Relaxed structures: amorphous As27In8Se65

A learned potential made each cell by melting and quenching, and DFT then relaxed it at 0 K.

A cell of the glass, with its volume free (As26In8Se63), relaxed in r2SCAN+rVV10:
97
Lattice="14.147 0 0 0 14.147 0 0 0 14.147" pbc="T T T"
As 13.74 1.568 0.437
Se 7.887 6.69 0.414
Se 5.365 13.028 0.478
Se 1.976 1.462 0.813
Se 3.537 5.156 0.996
As 1.266 5.969 0.979
Se 5.955 2.523 1.348
Se 12.188 12.616 1.381
Se 1.78 12.036 1.546
Se 5.099 9.471 1.686
In 10.586 10.6 1.687
In 10.662 3.102 1.842
Se 11.737 5.8 1.81
Se 8.11 11.411 1.834
Se 9.303 0.83 2.154
Se 1.401 8.101 2.201
Se 13.061 2.343 2.57
As 10.11 7.1 3.009
As 7.171 9.548 2.953
As 7.458 1.907 3.13
As 3.507 11.993 3.142
Se 8.463 4.179 3.318
Se 11.715 8.926 3.408
Se 4.286 7.189 3.914
Se 1.425 4.703 4.065
Se 3.463 3.6 4.341
As 1.932 7.157 4.329
As 0.15 11.192 4.502
Se 6.758 12.98 4.544
Se 2.702 14.03 4.516
Se 10.569 12.492 4.614
Se 2.425 10.475 4.655
Se 0.418 13.656 4.752
Se 6.327 10.738 5.01
Se 10.469 6.371 5.302
Se 7.246 6.91 5.543
Se 12.436 2.985 5.639
As 8.596 4.913 5.691
In 11.198 10.223 5.757
As 4.958 6.312 6.015
As 8.744 12.961 6.053
Se 5.793 1.11 6.206
Se 9.126 1.232 6.452
Se 13.628 10.319 6.635
Se 11.516 1.093 6.654
As 3.46 3.999 6.709
Se 13.342 6.494 6.673
Se 9.161 9.614 7.176
In 3.696 14.025 7.214
Se 5.634 3.181 7.384
As 12.034 4.599 7.462
Se 2.703 11.654 7.64
Se 2.099 2.036 7.655
As 2.071 8.464 7.713
Se 4.456 7.915 7.759
Se 0.865 6.473 8.412
Se 9.331 6.158 8.773
Se 13.704 13.576 8.89
Se 7.047 6.534 8.964
As 10.195 8.498 8.99
Se 13.355 3.706 9.244
Se 6.739 10.12 9.352
Se 9.711 12.835 9.48
As 6.951 14.12 9.454
In 11.517 0.585 9.75
As 3.261 2.484 9.773
Se 4.474 0.361 9.957
As 2.648 11.464 9.985
Se 2.419 9.105 10.057
Se 11.364 3.099 10.338
Se 12.566 10.128 10.352
As 0.105 11.88 10.422
Se 8.573 9.313 10.646
Se 6.187 12.012 10.578
Se 1.533 1.542 11.095
As 7.282 6.577 11.418
Se 7.767 1.027 11.467
Se 1.912 5.704 11.463
Se 11.894 6.77 11.641
Se 6.137 4.304 11.786
As 9.067 13.167 11.786
Se 5.415 7.989 11.916
As 12.601 8.861 12.547
Se 11.088 0.199 12.566
Se 0.203 12.766 12.651
In 4.197 5.886 12.754
As 2.162 2.979 13.041
Se 3.616 10.498 12.977
Se 1.327 7.341 13.081
As 12.071 12.205 13.21
Se 14.032 3.661 13.309
Se 9.893 3.526 13.469
Se 10.402 9.23 13.569
In 10.31 6.231 13.693
As 3.141 12.756 13.75
As 5.863 10.722 13.92
In 7.403 4.166 14.14

A cell of the glass, with its volume free (As28In8Se67), relaxed in r2SCAN+rVV10:
103
Lattice="14.4727 0 0 0 14.4727 0 0 0 14.4727" pbc="T T T"
Se 0.587 10.76 0.001
As 12.041 1.759 0.256
As 8.007 10.347 0.511
Se 7.076 6.791 0.565
Se 2.097 5.781 0.753
As 4.331 4.779 0.948
Se 13.667 7.629 0.926
Se 9.923 0.923 1.149
Se 5.584 10.239 1.096
As 12.952 11.073 1.137
As 3.207 12.966 1.053
As 10.272 13.007 1.22
Se 11.303 3.881 1.271
As 9.126 6.392 1.731
Se 13.739 1.28 1.829
Se 5.236 14.027 1.862
Se 13.566 12.607 2.933
Se 3.975 7.491 2.981
Se 3.842 3.764 3.08
As 6.381 8.122 3.317
Se 9.385 8.273 3.303
Se 7.289 2.319 3.579
In 12.557 2.768 3.586
In 5.543 11.817 3.618
Se 8.172 12.267 3.587
As 13.335 6.198 3.747
Se 0.72 7.721 3.737
Se 2.821 11.098 3.659
Se 2.335 0.522 4.05
Se 6.838 5.884 4.137
In 5.098 0.987 4.282
As 9.14 0.985 4.311
As 4.424 5.624 4.497
As 13.859 11.035 4.709
Se 14.307 4.287 4.789
As 9.934 6.623 4.995
Se 10.557 2.745 5.189
Se 6.036 9.524 5.301
In 3.408 9.244 5.409
Se 12.193 7.266 5.565
Se 11.674 10.586 5.662
In 2.711 12.831 5.737
As 1.608 1.813 5.926
Se 5.284 13.311 5.905
Se 13.867 0.602 5.965
Se 1.538 7.491 5.961
As 8.466 12.383 5.956
Se 10.847 12.801 5.967
Se 4.435 2.874 6.1
Se 0.023 12.813 6.368
Se 8.322 0.269 6.498
Se 9.112 7.936 6.816
Se 2.926 10.742 7.668
Se 2.34 0.511 7.867
As 0.717 9.736 7.891
As 4.645 1.491 7.993
Se 5.806 7.17 8.17
As 9.471 6.234 8.455
Se 11.721 0.389 8.636
Se 13.634 6.974 8.624
Se 7.183 5.37 8.753
Se 6.803 10.357 8.943
As 12.428 11.866 8.898
Se 8.461 2.287 9.364
Se 1.208 7.882 9.365
Se 4.383 3.291 9.544
Se 12.04 2.443 9.719
Se 4.622 13.138 9.738
As 9.747 13.905 9.824
Se 14.331 11.055 9.91
Se 9.61 7.93 10.138
As 6.092 8.413 10.215
Se 1.146 3.265 10.504
Se 6.608 12.123 10.469
In 12.125 7.427 10.709
Se 10.941 11.876 10.705
Se 3.866 9.184 10.765
In 6.326 2.348 10.94
Se 0.012 14.47 11.127
Se 2.893 12.491 11.231
As 9.739 2.666 11.354
As 13.733 2.229 11.576
As 1.106 5.339 11.716
As 2.353 0.296 11.845
Se 12.226 5.04 11.791
Se 3.524 5.607 11.757
Se 10.06 0.356 12.001
Se 12.364 9.357 12.422
Se 5.837 0.351 12.544
Se 3.645 7.779 12.649
Se 7.955 9.634 12.7
Se 7.583 3.597 12.908
As 8.351 7.255 12.973
As 14.464 8.703 13.373
Se 4.352 11.482 13.924
Se 0.837 4.26 13.979
Se 12.134 12.813 14.145
Se 4.128 2.755 14.159
In 12.669 5.552 14.245
Se 1.772 14.301 14.15
As 6.408 1.894 14.312
Se 8.289 12.62 14.328
Se 10.352 7.482 14.39

A cell of the glass, with its volume free (As26In8Se63), relaxed in r2SCAN+rVV10:
97
Lattice="14.1097 0 0 0 14.1097 0 0 0 14.1097" pbc="T T T"
Se 0.68 7.565 0.126
Se 5.24 4.732 0.439
As 2.532 2.504 0.798
Se 8.74 3.57 0.899
As 6.648 6.645 0.86
Se 4.608 7.978 1.126
Se 11.458 8.564 1.074
As 5.902 10.145 1.065
In 9.868 10.89 1.161
Se 7.803 12.871 1.232
Se 1.137 0.626 1.525
Se 12.326 3.618 1.677
Se 1.88 4.486 1.947
Se 4.506 1.468 2.009
Se 7.776 9.442 2.238
Se 13.638 10.741 2.167
Se 1.797 11.385 2.396
In 6.494 3.592 2.47
Se 10.815 0.681 2.561
As 10.248 3.017 2.656
Se 7.213 6.211 3.221
As 8.93 13.577 3.408
In 13.932 4.179 3.572
As 2.025 9.35 3.715
Se 10.33 11.677 3.674
In 4.827 7.15 3.758
Se 1.284 1.029 3.851
Se 10.299 6.387 4.128
As 3.787 1.245 4.303
Se 3.878 4.711 4.293
Se 13.837 6.863 4.381
Se 4.336 13.034 4.639
Se 7.252 2.428 4.653
Se 4.194 9.523 4.665
In 9.185 4.163 5.116
In 1.826 12.715 5.257
Se 0.642 10.347 5.504
As 11.908 6.443 5.85
Se 12.682 13.764 5.949
As 10.486 0.675 6.048
Se 0.416 3.783 6.05
As 1.426 5.968 6.069
Se 8.409 9.217 6.178
Se 11.204 2.927 6.309
As 5.193 4.523 6.374
Se 11.798 8.793 6.467
Se 4.921 6.876 6.89
Se 8.382 5.474 7.323
As 9.254 12.079 7.302
As 6.408 9.875 7.363
Se 3.203 3.667 7.595
Se 1.685 13.926 7.555
As 9.918 8.624 7.991
In 0.969 9.313 7.981
Se 0.499 6.751 8.145
Se 6.952 12.113 8.057
As 13.485 13.875 8.248
Se 9.874 0.074 8.331
Se 8.734 3.396 8.373
Se 13.564 2.144 8.897
Se 3.436 9.489 8.892
Se 10.301 10.789 9.018
As 5.991 6.606 9.077
Se 11.901 5.465 9.38
Se 6.717 2.931 9.541
Se 6.902 8.779 9.481
As 3.593 6.923 9.739
Se 13.936 10.827 9.716
Se 3.566 4.309 9.783
Se 3.822 13.274 10.105
Se 11.965 1.875 10.575
In 2.243 11.251 10.559
Se 9.001 6.528 10.798
As 2.115 1.705 10.941
As 10.436 4.456 11.02
As 13.069 6.558 11.202
Se 11.749 8.633 11.496
Se 7.315 3.397 11.742
Se 6.893 13.496 11.912
Se 7.08 5.725 11.988
Se 0.871 3.528 12.069
Se 3.651 6.92 12.121
Se 10.461 13.093 12.139
Se 0.744 0.089 12.176
Se 4.206 1.899 12.242
As 1.712 8.384 12.21
As 4.523 13.6 12.362
As 13.311 1.905 12.652
Se 8.856 10.012 12.669
Se 6.566 9.582 12.83
Se 11.911 5.248 12.86
Se 9.783 1.061 13.025
As 10.095 7.801 13.047
Se 2.636 10.443 13.009
As 7.541 0.676 13.835
Se 11.738 12.262 13.923
As 13.366 9.591 14.09

A cell of the glass, with its volume free (As28In8Se67), relaxed in r2SCAN+rVV10:
103
Lattice="14.3958 0 0 0 14.3958 0 0 0 14.3958" pbc="T T T"
Se 7.969 8.729 0.133
Se 7.951 13.865 0.168
Se 3.129 6.063 0.25
Se 10.182 5.653 0.69
Se 11.013 11.33 0.813
Se 13.858 6.43 0.878
Se 1.342 10.477 0.872
In 10.471 8.494 0.962
Se 5.191 0.745 1.139
Se 5.087 11.781 1.401
As 7.517 11.794 1.381
Se 12.695 3.164 1.763
In 13.41 11.002 1.995
Se 6.14 5.622 2.094
As 7.408 0.64 2.226
As 0.283 4.53 2.211
Se 3.608 1.898 2.349
Se 2.744 7.317 2.256
As 11.011 4.652 2.724
Se 13.381 13.534 2.724
Se 9.208 3.083 2.871
Se 1.271 13.795 3.017
Se 7.439 8.955 3.255
As 7.985 6.491 3.407
Se 7.464 12.977 3.508
As 4.575 6.646 3.624
Se 10.737 8.74 3.553
Se 13.1 8.979 3.661
Se 3.728 4.46 4.307
Se 14.076 5.424 4.379
As 3.959 1.334 4.739
Se 3.974 13.345 4.719
Se 6.286 1.64 4.97
Se 12.412 1.803 5.019
Se 10.999 13.053 5.213
In 9.806 2.423 5.341
Se 7.281 9.822 5.444
Se 1.26 11.105 5.448
As 1.634 13.499 5.407
Se 2.245 7.861 5.49
Se 4.976 10.176 5.65
Se 7.298 6.31 5.681
In 5.988 4.084 5.998
Se 10.671 5.006 6.066
In 1.879 5.271 6.126
As 12.001 10.359 6.17
As 12.835 14.196 6.291
Se 9.272 14.259 6.309
In 13.048 3.886 6.615
Se 1.119 2.614 6.7
As 4.293 8.111 6.711
Se 11.863 8.021 6.949
Se 14.075 11.166 7.204
Se 8.153 2.835 7.486
Se 4.165 4.735 7.814
Se 3.678 1.053 8.121
As 9.777 4.454 8.243
Se 0.107 5.588 8.197
As 0.149 8.059 8.237
Se 10.897 11.065 8.245
Se 6.314 13.85 8.246
In 11.074 0.359 8.35
Se 3.398 9.456 8.518
Se 6.846 7.756 8.806
Se 11.635 2.932 8.918
Se 7.144 11.731 8.874
As 1.999 2.59 8.986
As 11.092 8.8 9.11
Se 0.806 0.587 9.734
Se 2.163 7.882 9.734
Se 3.536 12.313 9.879
As 4.765 0.029 10.034
As 4.878 5.801 9.992
Se 7.067 4.871 10.151
Se 13.278 8.687 10.178
Se 9.009 0.107 10.436
As 5.462 10.955 10.415
Se 12.44 13.43 10.354
As 7.171 8.742 10.814
As 6.018 2.78 10.865
Se 10.81 5.518 11.247
As 13.413 1.158 11.307
Se 4.039 3.916 11.529
As 9.298 2.421 11.553
Se 9.909 11.052 11.683
Se 0.878 5.561 11.846
As 10.552 13.372 11.918
Se 9.482 7.262 12.122
As 1.219 12.929 12.228
Se 5.596 7.663 12.305
Se 6.277 12.273 12.301
Se 7.309 2.48 12.906
Se 0.076 3.633 12.889
Se 0.854 10.653 12.996
As 11.993 10.85 13.047
Se 10.782 1.964 13.319
Se 14.083 0.04 13.366
In 11.973 4.42 13.431
As 7.496 6.625 13.498
Se 12.314 8.537 13.485
As 4.31 11.566 13.52
As 1.196 7.108 13.696
Se 2.991 13.595 13.666

A cell of the glass, with its volume free (As26In8Se63), relaxed in r2SCAN+rVV10:
97
Lattice="14.0517 0 0 0 14.0517 0 0 0 14.0517" pbc="T T T"
In 7.705 10.153 0.276
As 8.236 1.544 0.409
Se 10.319 10.314 0.612
Se 10.077 14.037 0.645
Se 2.589 10.839 0.772
In 14.031 10.177 0.9
Se 8.382 7.341 0.974
Se 4.852 3.043 1.151
Se 9.119 3.67 1.304
In 3.396 5.168 1.507
Se 11.92 7.232 2.087
Se 6.167 11.107 2.11
Se 13.408 12.692 2.093
Se 13.177 4.142 2.153
As 9.972 8.621 2.294
Se 4.54 7.515 2.365
Se 3.508 13.33 2.767
Se 11.749 2.348 2.98
Se 9.89 13.651 3.002
In 6.953 6.619 3.059
Se 13.17 8.951 3.071
As 11.452 11.75 3.223
As 9.322 2.946 3.557
Se 1.84 5.388 3.567
Se 6.64 0.687 3.782
Se 6.189 4.197 3.758
As 7.778 11.095 3.824
In 1.193 13.266 3.935
As 4.236 1.127 4.07
As 3.55 6.786 4.513
Se 0.871 1.72 4.648
Se 2.014 8.58 4.903
Se 9.452 4.92 5
Se 8.157 7.775 5.091
Se 12.687 1.87 5.203
Se 6.946 12.921 5.209
Se 6.766 9.648 5.528
As 3.363 10.467 5.518
Se 11.943 12.444 5.539
As 7.301 4.073 5.86
Se 1.372 11.734 6.041
Se 12.553 6.491 6.124
As 12.858 10.299 6.172
Se 4.116 0.175 6.32
Se 3.447 3.913 6.687
Se 10.601 9.358 6.821
Se 9.709 0.772 6.871
Se 6.356 6.003 6.994
Se 0.417 5.819 7.23
As 7.408 1.24 7.531
As 2.731 1.76 7.531
As 13.884 3.513 7.937
Se 3.559 10.232 7.97
Se 13.012 0.595 8.134
As 11.507 7.571 8.057
As 8.943 12.085 8.156
Se 11.533 3.906 8.284
Se 9.276 6.628 8.387
As 4.92 4.714 8.464
Se 5.1 8.576 8.546
Se 13.079 10.849 8.545
As 10.973 1.619 8.847
Se 0.233 8.899 8.806
Se 7.049 13.353 8.938
Se 7.987 2.973 9.166
Se 3.854 6.742 9.39
Se 4.067 1.694 9.609
Se 8.295 10.097 9.555
Se 1.55 12.952 9.822
As 3.947 13.343 9.777
Se 10.564 12.701 9.864
Se 0.838 3.74 10.108
In 0.394 1.198 10.563
Se 9.397 5.759 10.597
As 6.904 2.103 11.132
As 11.799 5.853 11.056
As 6.096 11.119 11.193
Se 2.632 9.692 11.349
As 9.677 11 11.309
In 13.999 9.008 11.54
Se 11.524 8.129 11.733
Se 12.217 0.842 11.89
Se 6.122 4.237 11.89
Se 4.489 13.105 12.152
Se 9.055 1.997 12.264
Se 7.829 12.298 12.447
Se 6.1 9.151 12.506
In 1.842 12.213 12.517
Se 13.322 11.335 12.646
As 4.171 3.166 12.888
Se 2.809 5.142 13.023
Se 11.341 4.67 13.145
Se 1.569 0.897 13.151
As 2.99 8.76 13.539
Se 0.762 7.736 13.792
As 13.343 1.289 13.915
As 13.509 3.889 13.855

A cell of the glass, with its volume free (As28In8Se67), relaxed in r2SCAN+rVV10:
103
Lattice="14.4316 0 0 0 14.4316 0 0 0 14.4316" pbc="T T T"
As 3.642 4.983 0.115
Se 3.922 7.367 0.075
As 2.993 1.344 0.749
Se 11.352 1.74 0.662
Se 6.227 2.677 0.793
Se 6.677 5.006 0.956
Se 14.388 8.255 1.276
Se 2.483 10.769 1.441
Se 11.844 13.974 1.488
In 0.284 5.608 1.67
As 0.724 13.702 1.714
Se 9.244 11.173 1.842
As 7.127 12.457 1.835
Se 12.214 5.011 1.889
Se 4.377 14.179 2.062
Se 1.142 1.532 2.385
Se 9.082 3.047 2.501
As 2.694 12.718 2.935
As 8.027 5.147 2.992
As 6.509 9.056 2.972
As 1.203 9.416 3.017
Se 2.433 5.468 3.116
Se 7.77 14.399 3.125
Se 13.992 11.169 3.382
In 10.08 13.33 3.429
As 11.533 6.657 3.524
Se 6.114 11.313 3.704
Se 4.505 8.043 3.82
As 11.028 3.153 3.947
Se 6.102 4.394 4.321
As 12.132 10.309 4.658
Se 13.541 6.952 4.853
Se 7.733 8.225 4.913
As 1.911 4.354 5.096
Se 10.337 5.183 5.108
Se 14.21 3.424 5.317
Se 3.432 2.598 5.386
Se 11.367 12.415 5.433
Se 10.07 1.435 5.475
Se 0.614 13.745 5.566
As 5.624 7.563 5.924
Se 4.503 13.976 6.034
As 6.933 0.112 6.246
Se 7.183 3.428 6.166
In 1.316 1.56 6.552
Se 2.217 6.088 6.677
As 12.07 7.722 6.682
Se 7.935 12.39 6.707
Se 13.03 9.902 6.852
As 11.935 1.263 7.004
Se 5.431 9.679 7.122
Se 1.831 9.014 7.737
Se 14.412 12.912 7.661
Se 11.459 3.379 8.082
As 6.32 4.702 8.062
Se 3.557 14.421 8.13
Se 9.475 9.197 8.204
Se 8.124 7.289 8.455
Se 7.165 0.795 8.555
As 2.199 12.432 8.598
Se 11.031 14.16 8.593
In 2.584 4.47 8.733
As 13.604 4.249 8.764
Se 12.77 7.03 8.832
As 8.626 13.321 8.835
As 3.841 9.48 8.915
Se 0.92 2.34 9.051
Se 4.805 3.196 9.119
Se 8.163 3.85 9.373
Se 4.443 7.261 9.838
In 0.412 8.547 9.943
As 9.409 5.864 9.951
Se 13.574 10.927 10.16
Se 6.113 12.241 10.235
Se 9.354 10.284 10.291
Se 2.361 6.4 10.582
As 6.95 10.047 10.651
Se 1.94 13.332 10.778
Se 13.118 4.302 11.136
As 9.275 0.26 11.51
As 12.433 2.009 11.523
Se 2.237 9.819 11.829
Se 10.125 2.528 11.857
As 0.587 11.607 11.918
Se 11.186 13.327 11.869
Se 8.205 6.358 11.982
Se 13.637 7.475 12.207
Se 4.653 4.498 12.382
Se 4.485 0.902 12.484
As 11.871 9.166 12.451
In 5.965 13.195 12.687
As 6.135 2.64 12.798
Se 7.439 10.011 13.042
Se 10.021 5.99 13.432
In 1.538 7.857 13.548
Se 8.227 14.209 13.673
Se 1.3 4.926 13.768
Se 13.223 2.308 13.871
Se 5.454 10.926 13.883
Se 1.812 14.047 14.016
Se 12.588 10.714 14.09
Se 10.608 8.104 14.243
In 10.451 12.402 14.197
